Relaxed crystal structures

NaTiSe2 (R-3m), relaxed in r2SCAN:
{"group": "R-3m", "cell": {"a": 3.766, "c": 20.728}, "sites": [["Na", "3a", 0, 0, 0], ["Ti", "3b", 0, 0, 0.5], ["Se", "6c", 0, 0, 0.238]]}

KTiSe2 (R-3m), relaxed in r2SCAN:
{"group": "R-3m", "cell": {"a": 3.84, "c": 22.65}, "sites": [["K", "3a", 0, 0, 0], ["Ti", "3b", 0, 0, 0.5], ["Se", "6c", 0, 0, 0.2305]]}

KTiSe2 (R-3m), relaxed in PBEsol:
{"group": "R-3m", "cell": {"a": 3.751, "c": 22.615}, "sites": [["K", "3a", 0, 0, 0], ["Ti", "3b", 0, 0, 0.5], ["Se", "6c", 0, 0, 0.231]]}

RbTiSe2 (R-3m), relaxed in r2SCAN:
{"group": "R-3m", "cell": {"a": 3.866, "c": 23.604}, "sites": [["Rb", "3a", 0, 0, 0], ["Ti", "3b", 0, 0, 0.5], ["Se", "6c", 0, 0, 0.2275]]}

CoTi2Se4 (C2/m), relaxed in r2SCAN:
{"group": "I2/m", "cell": {"a": 6.224, "b": 3.599, "c": 11.857, "beta": 90.11}, "sites": [["Co", "2a", 0, 0, 0], ["Ti", "4i", 0.9845, 0, 0.2494], ["Se", "4i", 0.3328, 0, 0.3757], ["Se", "4i", 0.3357, 0, 0.8819]]}

RbTiSe2 (C2/c), relaxed in r2SCAN:
{"group": "C2/c", "cell": {"a": 7.684, "b": 12.351, "c": 6.089, "beta": 113.88}, "sites": [["Rb", "4e", 0, 0.355, 0.25], ["Ti", "4e", 0, 0.9956, 0.25], ["Se", "8f", 0.1991, 0.1076, 0.1105]]}
